Relaxed structures: NiBi2 with Au on 2 of 8 Ni sites and Pb on 5 of 16 Bi sites

The cell and atoms relaxed within their starting symmetry. The learned potential PET-MAD chose the sites of any additives.

The crystal (Au2Bi11Ni6Pb5), relaxed in r2SCAN:
24
Lattice="7.9842 -0.0027 -0.0062 2.8321 8.5867 -0.0348 1.8841 3.6824 8.7061" pbc="T T T"
Bi 4.956 7.086 0.084
Bi 3.098 3.736 0.2
Pb 9.714 7.055 1.669
Pb 0.846 1.331 1.835
Au 6.824 6.196 2.104
Au 8.921 4.253 2.219
Bi 6.809 9.103 2.428
Pb 6.029 3.383 2.641
Bi 4.659 6.678 4.134
Bi 2.806 3.317 4.207
Ni 8.108 2.771 4.414
Ni 4.72 9.385 4.373
Bi 10.063 8.838 4.62
Pb 8.011 5.624 4.853
Bi 5.883 3.39 6.128
Bi 6.582 8.631 6.139
Ni 3.95 8.037 6.477
Ni 5.719 6.069 6.552
Bi 3.091 5.474 6.901
Bi 11.773 10.713 6.884
Pb 9.634 8.489 8.163
Bi 7.597 5.272 8.393
Ni 9.535 11.337 8.605
Ni 4.963 4.711 8.666
